Relaxed structures from a DFT study of a Si dangling bond (backed by two Si and one O) near the interface of SiO2 on Si(001) under 1.5% biaxial compression

They can include metastable forms and reference structures, such as a clean host or a free molecule. Learned potentials proposed many of the starting structures, and made any amorphous part.

A periodic cell (H11O138Si266, charge +1), relaxed in HSE06:
415
Lattice="10.7253 10.7253 0 -10.7253 10.7253 0 0.5164 0.1638 30.357" pbc="T T T"
O -2.505 2.643 0.245
O -7.961 8.015 0.161
O 2.787 8.057 0.161
O -2.552 13.383 0.259
Si 1.623 6.993 0.615
Si -6.794 9.059 0.637
Si 3.893 9.18 0.628
Si 4.355 14.763 0.62
Si 1.611 17.658 0.618
Si 1.264 11.996 0.721
Si -6.509 14.716 0.66
Si -1.41 3.734 0.778
Si -3.368 7.228 0.802
Si -1.725 8.959 0.785
Si -3.6 12.232 0.775
Si 7.148 12.241 0.783
Si -1.422 14.431 0.83
Si -3.351 18.003 0.761
Si -1.656 19.725 0.796
Si -9.443 11.834 1.015
Si 2.776 5.362 1.908
Si 2.774 16.009 1.872
Si -2.491 5.414 2.007
Si -5.207 8.015 2.013
Si 0.098 8.093 2.003
Si 5.524 8.097 1.957
Si 2.796 10.76 1.984
Si -2.515 16.16 1.98
Si 0.109 18.774 2.025
Si -7.806 10.639 2.071
Si -2.56 10.671 2.141
Si -5.171 13.419 2.052
Si 5.601 13.443 2.071
Si 0.087 2.676 2.198
Si 8.194 10.686 2.15
Si 0.038 13.286 2.207
Si 4.185 6.68 3.301
Si 4.154 17.33 3.309
Si -3.826 4.082 3.427
Si 1.516 4.063 3.414
Si -1.132 6.684 3.421
Si -9.284 9.375 3.425
Si 1.449 9.431 3.382
Si -6.528 12.082 3.419
Si 4.171 12.085 3.36
Si 1.468 14.725 3.366
Si -3.865 14.818 3.395
Si -1.159 17.392 3.432
Si -3.988 9.401 3.463
Si 6.752 9.415 3.461
Si 9.541 11.972 3.54
Si -1.246 11.962 3.566
Si -7.884 7.991 4.714
Si -2.559 8.029 4.749
Si 2.827 8.041 4.686
Si -2.521 2.7 4.801
Si -5.233 5.36 4.78
Si 0.17 5.363 4.82
Si 5.458 10.768 4.816
Si -7.897 13.411 4.777
Si -2.573 13.424 4.794
Si 2.822 13.407 4.75
Si -5.238 16.11 4.764
Si 0.17 16.058 4.794
Si -2.56 18.761 4.752
Si -10.552 10.682 4.879
Si -5.256 10.743 4.854
Si 0.151 10.676 4.869
Si -3.891 6.707 6.15
Si 1.525 6.724 6.138
Si -6.604 9.354 6.148
Si 4.123 9.377 6.129
Si 4.16 14.739 6.143
Si -6.555 14.761 6.148
Si 1.503 17.418 6.141
Si -1.175 4.012 6.177
Si -1.228 9.342 6.177
Si -9.228 12.074 6.181
Si -3.898 12.097 6.186
Si 1.487 12.071 6.16
Si 6.84 12.089 6.161
Si -1.194 14.728 6.156
Si -3.892 17.436 6.15
Si -1.228 20.072 6.176
Si -2.544 5.353 7.517
Si 2.835 5.375 7.53
Si -5.236 8.047 7.528
Si 0.142 8.019 7.521
Si 5.482 8.059 7.514
Si -7.917 10.705 7.538
Si -2.549 10.729 7.533
Si 2.804 10.715 7.525
Si 8.175 10.73 7.531
Si -5.234 13.428 7.544
Si 0.137 13.393 7.54
Si 5.503 13.422 7.53
Si -2.543 16.077 7.509
Si 2.836 16.087 7.53
Si 0.142 18.741 7.517
Si 0.145 2.67 7.558
Si 1.496 4.02 8.898
Si -1.189 6.676 8.886
Si 4.167 6.716 8.918
Si -3.909 9.403 8.899
Si 1.458 9.377 8.897
Si 6.814 9.402 8.895
Si -6.579 12.073 8.881
Si -1.211 12.06 8.923
Si 4.152 12.07 8.87
Si 9.512 12.059 8.926
Si 1.487 14.738 8.891
Si 6.849 14.75 8.908
Si -3.874 14.754 8.909
Si -1.194 17.401 8.883
Si 4.164 17.432 8.92
Si 1.455 20.096 8.901
Si -2.553 8.025 10.219
Si -2.556 18.75 10.218
Si 0.146 5.338 10.266
Si 2.802 8.054 10.286
Si 0.133 10.71 10.284
Si -5.251 10.764 10.265
Si 5.473 10.763 10.262
Si -7.89 13.408 10.276
Si -2.554 13.408 10.303
Si 2.837 13.407 10.265
Si 8.17 13.408 10.306
Si -5.205 16.095 10.282
Si 0.146 16.064 10.261
Si 5.519 16.09 10.283
Si 2.803 18.776 10.287
Si 0.13 21.433 10.287
Si -3.858 6.709 11.643
Si 1.486 6.662 11.645
Si 9.477 9.349 11.608
Si -6.592 9.44 11.636
Si -1.244 9.351 11.607
Si 4.133 9.439 11.635
Si -9.229 12.057 11.63
Si 1.501 12.058 11.626
Si -3.859 17.436 11.645
Si 1.484 17.386 11.644
Si -1.186 4.022 11.662
Si -3.95 12.101 11.674
Si 6.774 12.099 11.672
Si -6.539 14.747 11.653
Si -1.186 14.748 11.659
Si 4.183 14.745 11.651
Si -5.221 8.095 12.943
Si 5.502 8.094 12.945
Si -2.633 10.669 12.947
Si 8.089 10.669 12.948
Si 0.171 2.662 12.996
Si -2.524 5.367 13.04
Si 2.874 5.358 13.035
Si 0.066 7.963 12.957
Si 0.174 13.39 12.991
Si -2.524 16.092 13.04
Si 2.874 16.084 13.033
Si 0.065 18.689 12.958
Si -7.913 10.76 13.066
Si 2.813 10.76 13.064
Si -5.25 13.457 13.125
Si 5.474 13.455 13.122
Si -1.268 12.015 14.211
Si 9.453 12.015 14.216
Si 1.416 9.297 14.252
Si 4.231 17.508 14.348
Si 1.414 20.024 14.254
Si 1.547 3.978 14.38
Si 4.231 6.781 14.351
Si -3.942 9.374 14.407
Si 6.78 9.374 14.409
Si 1.545 14.707 14.377
Si -1.216 6.691 14.463
Si -6.596 12.103 14.52
Si 4.131 12.103 14.518
Si -3.861 14.829 14.476
Si 6.863 14.828 14.474
Si -1.217 17.416 14.464
Si 0.009 10.591 15.542
Si 10.73 10.589 15.545
Si 0.211 5.318 15.724
Si 2.782 8.064 15.657
Si -2.482 13.359 15.673
Si 8.239 13.359 15.676
Si 0.211 16.045 15.726
Si 2.782 18.79 15.657
Si -5.02 5.686 15.813
Si 5.703 5.682 15.818
Si -2.592 8.06 15.812
Si 8.129 8.058 15.812
Si -5.236 10.731 15.833
Si 5.486 10.731 15.836
Si 2.997 2.904 15.929
Si 3.001 13.634 15.919
O 1.063 0.877 16.274
O 1.071 11.607 16.261
Si -0.785 3.613 16.927
Si -0.782 14.337 16.927
Si 4.172 4.548 17.031
Si 1.767 6.479 17.026
Si 4.174 15.277 17.022
Si 1.768 17.206 17.028
Si -6.806 9.502 17.069
Si 3.916 9.502 17.071
Si -1.448 9.608 17.073
Si 9.273 9.605 17.073
Si -3.586 11.867 17.087
Si 7.137 11.865 17.091
Si 0.795 1.989 17.423
O 2.312 2.574 17.441
Si 0.806 12.716 17.413
O 2.322 13.302 17.431
Si -3.916 7.03 17.463
Si 6.805 7.031 17.465
O 2.978 5.532 17.572
O -2.504 10.748 17.596
O 8.219 10.745 17.598
O 2.979 16.258 17.569
H -7.727 10.445 17.754
H 2.993 10.444 17.755
H -1.203 4.014 18.277
O 1.092 7.132 18.348
O -5.786 14.695 18.338
H -1.2 14.729 18.279
O 4.944 14.693 18.324
O -0.88 8.872 18.418
O -4.092 12.682 18.401
O 6.635 12.679 18.408
O 1.096 17.858 18.352
O -0.881 19.594 18.416
Si -5.467 8.416 18.597
Si 5.257 8.419 18.599
O 0.242 1.222 18.735
O 0.263 11.943 18.724
O -3.261 4.375 19.142
Si -0.231 7.571 19.136
Si -4.515 14.074 19.095
Si 6.208 14.075 19.092
O -3.26 15.102 19.14
O -1.27 17.045 19.145
Si -0.233 18.292 19.134
O -1.271 6.325 19.155
Si -2.844 5.936 19.348
Si -2.843 16.663 19.346
O -4.869 9.691 19.462
O 5.855 9.696 19.462
O -6.08 7.397 19.738
O 4.645 7.401 19.742
Si -0.022 1.247 20.325
Si -0.018 11.971 20.309
O 0.215 8.003 20.624
O -4.981 13.801 20.598
O 5.726 13.809 20.592
O 0.199 18.72 20.628
O -1.596 11.897 20.706
O 9.131 11.922 20.748
O 0.608 2.617 20.857
O -3.105 6.259 20.933
Si -5.217 10.259 20.943
Si 5.498 10.27 20.939
O -10.054 10.636 20.926
O 0.688 10.646 20.921
O 0.583 13.35 20.854
O -3.096 16.989 20.931
O -6.217 11.52 20.981
O 4.488 11.525 20.965
O 3.148 13.735 21.244
O 3.174 3.006 21.264
Si -6.277 7.538 21.345
Si 4.452 7.542 21.349
Si 4.586 13.066 21.448
Si -6.114 13.06 21.464
Si 0.059 9.303 21.566
O -3.848 10.745 21.621
O 6.859 10.776 21.618
Si 0.028 20.021 21.564
O 2.943 7.138 21.731
O 2.935 17.865 21.72
Si 1.687 3.303 21.824
O 1.44 4.913 21.765
O -5.938 9.064 21.762
O 4.787 9.072 21.763
O -1.533 9.523 21.788
O 9.16 9.521 21.766
Si -2.283 10.953 21.838
Si 1.665 14.037 21.817
O 1.422 15.648 21.758
Si 8.425 10.957 21.852
O -5.309 6.566 22.184
O 5.426 6.573 22.185
Si -3.804 6.033 22.381
Si -3.797 16.757 22.378
Si 2.249 6 22.636
Si 2.24 16.731 22.627
O -3.811 15.202 22.835
O -3.822 4.481 22.852
O 0.788 9.078 22.975
O -5.605 13.215 22.997
O 5.087 13.223 22.981
O 0.729 19.798 22.987
O 1.435 2.67 23.286
O -2.073 11.595 23.299
O 8.628 11.55 23.337
O 1.419 13.409 23.282
O 3.396 5.162 23.41
O 3.381 15.889 23.401
O -3.113 6.884 23.576
O -3.11 17.587 23.59
O 1.331 6.661 23.779
Si -4.59 14.175 23.818
Si 6.102 14.172 23.812
O 1.336 17.396 23.778
H 1.897 3.024 24.049
H 1.87 13.774 24.046
Si 0.66 8.06 24.211
Si 0.635 18.774 24.22
O -0.87 7.763 24.542
O 7.099 13.225 24.644
O -0.875 18.426 24.583
Si -2.744 11.875 24.729
O -3.574 13.253 24.654
Si 7.932 11.854 24.752
Si 3.862 5.005 24.934
Si -2.285 7.151 24.936
O -5.417 15.031 24.918
O 5.273 15.023 24.912
Si 3.836 15.741 24.93
Si -2.298 17.827 24.965
O -3.719 10.643 25.156
O 6.978 10.614 25.203
O 1.359 8.707 25.49
O 1.322 19.445 25.496
O 2.746 4.028 25.595
O 2.699 14.794 25.597
O 3.933 17.173 25.649
O 3.939 6.432 25.661
O -2.111 5.756 25.754
O -1.551 12.054 25.799
O 9.111 12.076 25.834
O -2.15 16.431 25.787
O -2.963 8.231 25.937
O 7.751 8.192 25.953
O -5.462 8.724 26.012
O 5.254 8.698 26.108
Si -4.012 9.431 26.185
Si 6.715 9.393 26.235
H -7.831 10.566 26.193
O 0.644 2.691 26.366
H 2.849 10.543 26.362
O 0.718 13.316 26.468
Si -6.335 7.556 26.727
Si -8.605 9.428 26.694
Si 4.373 7.51 26.78
Si 2.078 9.366 26.769
Si -0.815 2.23 26.907
Si 1.937 3.498 26.875
Si -0.776 12.88 26.937
Si 1.978 14.21 26.912
Si -1.93 5.176 27.249
O -1.621 3.587 27.254
O -7.629 8.298 27.345
O -1.581 14.247 27.256
Si -1.965 15.818 27.271
O 3.062 8.223 27.391
O 6.851 10.004 27.738
O -3.938 10.065 27.684
O -7.854 13.205 27.71
O 3.036 13.276 27.693
O 5.175 14.836 27.736
O 1.586 4.756 27.818
O -5.69 14.737 27.814
O 1.082 20.68 27.818
O 5.186 6.691 27.923
O -5.51 6.783 27.889
O 0.975 9.802 27.865
O 1.558 15.45 27.852
O -0.721 5.986 27.989
O -0.783 16.652 28.034
O -3.28 5.4 28.09
O 5.326 12.146 28.051
O -3.348 15.965 28.087
O -0.584 1.279 28.205
O -0.633 11.894 28.216
O -5.588 12.096 28.213
Si 4.493 13.493 28.339
Si -6.438 13.438 28.435
Si -4.909 16.022 28.442
Si 5.879 16.135 28.419
Si 0.558 5.469 28.833
Si -4.687 10.905 28.835
Si 6.078 10.928 28.812
Si 0.065 10.609 28.914
Si 10.933 10.771 28.874
Si 0.519 16.151 28.863
O 1.352 6.619 29.634
O -1.014 9.585 29.565
O 5.013 10.022 29.625
O 1.306 17.331 29.64
H -3.147 7.156 29.733
O 9.955 9.758 29.654
O -5.656 9.909 29.662
H -3.134 17.9 29.693
O -3.624 11.6 29.819
O 7.125 11.591 29.84
O 0.02 4.361 29.878
O 4.372 13.763 29.932
O 0.012 15.057 29.927
O -9.511 11.408 30.015
O -6.734 13.766 30.016
O 5.668 16.018 30.03
H 2.316 13.136 30.132
O -5.111 15.884 30.051
O 0.927 11.08 30.194

A periodic cell (H11O138Si266, net moment 1 μB), relaxed in HSE06:
415
Lattice="10.7253 10.7253 0 -10.7253 10.7253 0 0.5164 0.1638 30.357" pbc="T T T"
O -7.944 8.035 0.169
O 2.785 8.058 0.165
O -2.52 2.652 0.254
O -2.539 13.385 0.267
Si 1.63 6.982 0.622
Si 3.898 9.174 0.634
Si -6.436 14.749 0.625
Si 4.364 14.762 0.629
Si 1.632 17.682 0.631
Si -6.82 9.131 0.657
Si 1.27 12.001 0.731
Si -1.4 3.716 0.813
Si -3.378 7.23 0.819
Si -1.724 8.954 0.797
Si -9.291 12.039 0.793
Si -3.591 12.238 0.79
Si 7.157 12.236 0.799
Si -1.419 14.442 0.841
Si -3.34 18.011 0.785
Si -1.649 19.731 0.819
Si 2.784 5.332 1.885
Si 2.789 16.023 1.877
Si -2.496 5.409 2.016
Si -5.22 8.049 2.006
Si 0.099 8.081 2.01
Si 5.522 8.089 1.97
Si -7.902 10.688 2.047
Si 2.799 10.757 1.99
Si -2.513 16.163 1.999
Si 0.122 18.785 2.041
Si -5.164 13.427 2.059
Si 5.604 13.439 2.082
Si 0.09 2.586 2.172
Si -2.553 10.671 2.152
Si 8.2 10.689 2.175
Si 0.045 13.296 2.214
Si 4.175 6.662 3.294
Si 4.159 17.351 3.316
Si 1.486 4.026 3.368
Si -3.828 4.081 3.443
Si -1.137 6.678 3.429
Si -9.262 9.383 3.43
Si 1.45 9.425 3.384
Si -6.55 12.067 3.385
Si 4.172 12.084 3.368
Si 1.477 14.735 3.369
Si -3.86 14.815 3.408
Si -1.149 17.398 3.437
Si -3.988 9.404 3.47
Si 6.749 9.416 3.467
Si -1.238 11.967 3.57
Si 9.529 11.992 3.56
Si 2.825 8.028 4.685
Si 2.828 18.715 4.724
Si -2.538 2.69 4.822
Si 0.177 5.342 4.802
Si -5.236 5.366 4.782
Si -2.559 8.03 4.752
Si -5.27 10.753 4.84
Si 5.455 10.765 4.825
Si -7.902 13.411 4.752
Si -2.57 13.421 4.804
Si 2.823 13.409 4.755
Si -5.243 16.106 4.767
Si 0.173 16.06 4.801
Si -2.56 18.761 4.756
Si -10.559 10.678 4.874
Si 0.154 10.675 4.872
Si 1.516 6.71 6.131
Si -6.606 9.355 6.143
Si 4.118 9.369 6.13
Si 4.158 14.743 6.148
Si -6.567 14.752 6.138
Si -3.894 17.434 6.149
Si -1.177 4.01 6.174
Si -3.891 6.708 6.154
Si -1.229 9.342 6.178
Si -9.23 12.073 6.167
Si -3.906 12.091 6.183
Si 1.488 12.071 6.163
Si 6.825 12.09 6.179
Si -1.191 14.727 6.161
Si 1.507 17.412 6.154
Si -1.227 20.074 6.178
Si -2.543 5.351 7.516
Si 2.832 5.371 7.526
Si 0.141 8.013 7.516
Si -5.239 8.05 7.526
Si 5.481 8.055 7.516
Si -7.921 10.708 7.53
Si -2.553 10.727 7.532
Si 2.802 10.71 7.526
Si 8.171 10.727 7.534
Si -5.24 13.428 7.539
Si 0.137 13.39 7.545
Si 5.49 13.421 7.542
Si -2.545 16.076 7.51
Si 2.831 16.081 7.541
Si 0.137 18.739 7.52
Si 0.146 2.667 7.551
Si 1.493 4.017 8.895
Si -1.192 6.675 8.886
Si 4.163 6.712 8.915
Si -3.91 9.401 8.9
Si 1.454 9.372 8.895
Si 6.812 9.4 8.897
Si -6.582 12.071 8.877
Si -1.214 12.057 8.923
Si 4.143 12.068 8.878
Si 9.511 12.059 8.923
Si 1.486 14.731 8.9
Si 6.848 14.749 8.908
Si -3.878 14.751 8.906
Si -1.197 17.4 8.885
Si 4.163 17.432 8.92
Si 1.454 20.097 8.897
Si -2.555 8.024 10.22
Si -2.559 18.747 10.22
Si 0.145 5.336 10.264
Si 2.8 8.052 10.284
Si 0.129 10.706 10.284
Si -5.254 10.764 10.263
Si 5.47 10.761 10.263
Si -7.893 13.407 10.272
Si -2.558 13.406 10.302
Si 2.83 13.401 10.275
Si 8.168 13.406 10.303
Si -5.208 16.093 10.28
Si 0.142 16.061 10.263
Si 5.518 16.089 10.284
Si 2.801 18.776 10.285
Si 0.128 21.432 10.284
Si -3.861 6.707 11.644
Si 1.484 6.661 11.643
Si -1.247 9.349 11.607
Si 9.476 9.348 11.606
Si -6.595 9.438 11.634
Si 4.13 9.436 11.635
Si -9.231 12.056 11.627
Si 1.494 12.052 11.632
Si -3.862 17.432 11.645
Si 1.483 17.385 11.643
Si -1.188 4.021 11.659
Si -3.952 12.099 11.673
Si 6.772 12.098 11.671
Si -6.541 14.745 11.651
Si -1.19 14.745 11.659
Si 4.182 14.742 11.652
Si -5.224 8.093 12.942
Si 5.499 8.092 12.944
Si -2.636 10.668 12.947
Si 8.088 10.668 12.947
Si 0.169 2.661 12.993
Si -2.526 5.365 13.039
Si 2.872 5.357 13.032
Si 0.064 7.962 12.956
Si 0.168 13.386 12.993
Si -2.527 16.09 13.04
Si 2.871 16.082 13.032
Si 0.063 18.687 12.955
Si -7.915 10.759 13.063
Si 2.81 10.756 13.066
Si -5.252 13.455 13.123
Si 5.472 13.453 13.122
Si -1.272 12.013 14.216
Si 9.451 12.014 14.214
Si 1.412 9.294 14.255
Si 4.228 17.507 14.347
Si 1.412 20.022 14.251
Si 1.544 3.978 14.375
Si 4.228 6.779 14.35
Si -3.945 9.372 14.407
Si 6.778 9.374 14.407
Si 1.543 14.704 14.376
Si -1.219 6.69 14.462
Si -6.597 12.102 14.517
Si 4.128 12.1 14.519
Si -3.863 14.826 14.476
Si 6.861 14.826 14.473
Si -1.218 17.414 14.461
Si 0.005 10.587 15.544
Si 10.729 10.589 15.541
Si 0.209 5.319 15.721
Si 2.78 8.061 15.659
Si -2.486 13.358 15.676
Si 8.237 13.358 15.675
Si 0.209 16.043 15.724
Si 2.78 18.789 15.656
Si -5.023 5.684 15.811
Si 5.702 5.681 15.815
Si -2.596 8.057 15.812
Si 8.13 8.057 15.807
Si -5.239 10.729 15.833
Si 5.485 10.728 15.837
Si 2.997 2.906 15.922
Si 2.997 13.63 15.92
O 1.064 0.876 16.271
O 1.068 11.598 16.271
Si -0.786 3.615 16.922
Si -0.783 14.335 16.925
Si 4.17 4.548 17.027
Si 1.766 6.476 17.026
Si 4.171 15.275 17.019
Si 1.767 17.204 17.025
Si -6.808 9.501 17.068
Si 3.917 9.495 17.073
Si -1.452 9.604 17.073
Si 9.272 9.605 17.067
Si -3.589 11.863 17.087
Si 7.136 11.864 17.09
Si 0.797 1.993 17.414
O 2.314 2.576 17.434
Si 0.801 12.713 17.416
O 2.317 13.299 17.434
Si -3.921 7.028 17.462
Si 6.808 7.029 17.459
O 2.976 5.53 17.573
O -2.508 10.744 17.599
O 8.218 10.745 17.597
O 2.977 16.256 17.569
H -7.729 10.442 17.756
H 2.996 10.436 17.764
H -1.199 4.012 18.275
O 1.09 7.127 18.349
O -5.788 14.69 18.333
H -1.197 14.727 18.28
O 4.942 14.691 18.321
O 1.096 17.856 18.35
O -0.882 8.87 18.419
O -4.096 12.675 18.404
O 6.633 12.676 18.409
O -0.882 19.593 18.41
Si -5.47 8.413 18.596
Si 5.264 8.414 18.597
O 0.245 1.232 18.729
O 0.253 11.948 18.73
O -3.261 4.373 19.138
Si -0.233 7.568 19.137
Si -4.518 14.071 19.091
Si 6.207 14.074 19.089
O -3.262 15.097 19.132
O -1.27 17.042 19.139
Si -0.235 18.291 19.129
O -1.275 6.324 19.158
Si -2.848 5.935 19.347
Si -2.843 16.658 19.338
O -4.867 9.686 19.464
O 5.859 9.697 19.454
O -6.089 7.397 19.737
O 4.669 7.396 19.75
Si -0.019 1.256 20.317
Si -0.021 11.97 20.316
O 0.215 7.999 20.625
O -4.983 13.803 20.596
O 5.726 13.814 20.59
O 0.195 18.722 20.622
O -1.595 11.898 20.724
O 9.133 11.931 20.734
O 0.612 2.621 20.859
O -3.111 6.254 20.932
Si -5.215 10.255 20.945
Si 5.501 10.278 20.928
O -10.053 10.64 20.91
O 0.687 10.642 20.919
O 4.488 11.53 20.95
O 0.586 13.345 20.862
O -3.097 16.981 20.924
O -6.213 11.518 20.979
O 3.15 13.735 21.248
O 3.175 3 21.27
Si -6.283 7.535 21.345
Si 4.47 7.549 21.356
Si 4.589 13.067 21.446
Si -6.111 13.058 21.465
Si 0.059 9.299 21.567
O -3.847 10.74 21.624
O 6.861 10.789 21.603
Si 0.028 20.027 21.553
O 2.958 7.143 21.727
O 1.424 15.648 21.747
O 2.928 17.87 21.724
Si 1.689 3.31 21.827
O 1.451 4.922 21.757
O -5.937 9.06 21.763
O 4.791 9.084 21.757
O -1.532 9.519 21.791
O 9.16 9.531 21.755
Si 8.427 10.969 21.84
Si 1.668 14.038 21.821
Si -2.283 10.948 21.851
O -5.318 6.555 22.177
O 5.45 6.6 22.207
Si -3.812 6.025 22.38
Si -3.777 16.762 22.382
Si 2.262 6.006 22.63
Si 2.226 16.735 22.626
O -3.826 4.472 22.846
O -3.812 15.208 22.841
O 0.79 9.077 22.976
O -5.596 13.209 22.994
O 5.091 13.213 22.979
O 0.736 19.812 22.971
O 1.43 2.69 23.292
O -2.079 11.578 23.317
O 8.629 11.568 23.319
O 1.422 13.42 23.289
O 3.41 5.169 23.399
O 3.364 15.901 23.412
O -3.127 6.875 23.578
O -3.049 17.588 23.571
O 1.345 6.666 23.774
Si -4.59 14.174 23.82
Si 6.102 14.166 23.813
O 1.292 17.394 23.753
H 1.868 3.062 24.06
H 1.863 13.793 24.055
Si 0.655 8.055 24.21
Si 0.652 18.798 24.214
O -0.876 7.742 24.513
O 7.101 13.225 24.647
O -0.86 18.509 24.623
Si -2.743 11.876 24.749
Si 7.956 11.865 24.748
O -3.573 13.253 24.655
Si 3.864 5.023 24.93
Si -2.287 7.137 24.934
O -5.427 15.025 24.913
O 5.266 15.022 24.903
Si 3.833 15.747 24.938
Si -2.268 17.845 24.964
O -3.712 10.647 25.195
O 7.017 10.617 25.207
O 1.418 19.451 25.448
O 1.33 8.703 25.5
O 2.72 4.082 25.59
O 3.967 6.457 25.639
O 2.697 14.8 25.606
O 3.942 17.177 25.656
O -2.108 5.744 25.75
O -1.541 12.074 25.805
O 9.155 12.098 25.798
O -2.086 16.441 25.764
O -2.954 8.224 25.932
O 7.727 8.172 25.951
O -5.454 8.724 26.036
O 5.247 8.741 26.093
Si -4 9.421 26.214
Si 6.723 9.401 26.237
H 2.829 10.545 26.342
H -7.829 10.581 26.291
O 0.69 2.665 26.413
O 0.73 13.32 26.488
Si -6.329 7.553 26.747
Si -8.606 9.416 26.72
Si 4.386 7.537 26.764
Si 2.067 9.368 26.768
Si -0.788 2.214 26.917
Si 1.977 3.5 26.895
Si 2 14.203 26.931
Si -0.768 12.891 26.951
O -1.595 3.577 27.244
Si -1.908 5.164 27.246
O -1.567 14.265 27.262
Si -1.912 15.847 27.26
O 3.064 8.229 27.375
O -7.627 8.282 27.367
O -3.905 10.022 27.721
O 6.864 9.999 27.742
O -7.735 13.233 27.657
O 3.067 13.258 27.68
O -5.579 14.787 27.747
O 5.202 14.826 27.737
O 0.998 20.602 27.783
O 1.615 4.729 27.868
O 5.219 6.734 27.901
O -5.493 6.769 27.893
O 0.975 9.81 27.871
O 1.607 15.43 27.895
O -0.689 5.975 27.963
O -0.711 16.667 28.002
O -3.256 5.393 28.091
O -5.47 12.121 28.124
O 5.349 12.139 28.061
O -3.283 16.053 28.075
O -0.635 11.898 28.224
O 10.111 11.962 28.193
Si 4.516 13.486 28.345
Si -6.308 13.472 28.362
Si -4.848 16.077 28.422
Si 5.903 16.125 28.426
Si -4.661 10.913 28.838
Si 6.093 10.918 28.827
Si 0.566 5.458 28.852
Si 0.065 10.613 28.926
Si 10.921 10.737 28.88
Si 0.557 16.159 28.877
O 1.351 6.626 29.636
O -1.008 9.587 29.576
O 5.02 10.01 29.628
O 1.339 17.339 29.649
H -3.144 7.162 29.745
O 9.92 9.738 29.661
O -5.682 9.974 29.665
H -3.113 17.915 29.714
O -3.602 11.597 29.833
O -0.006 4.378 29.896
O 7.131 11.578 29.86
O -6.544 13.801 29.932
O 4.377 13.765 29.933
O 0.004 15.082 29.934
O -9.497 11.351 29.957
O -5.051 15.949 30.031
O 5.69 16.006 30.035
H 2.325 13.14 30.141
O 0.932 11.091 30.198
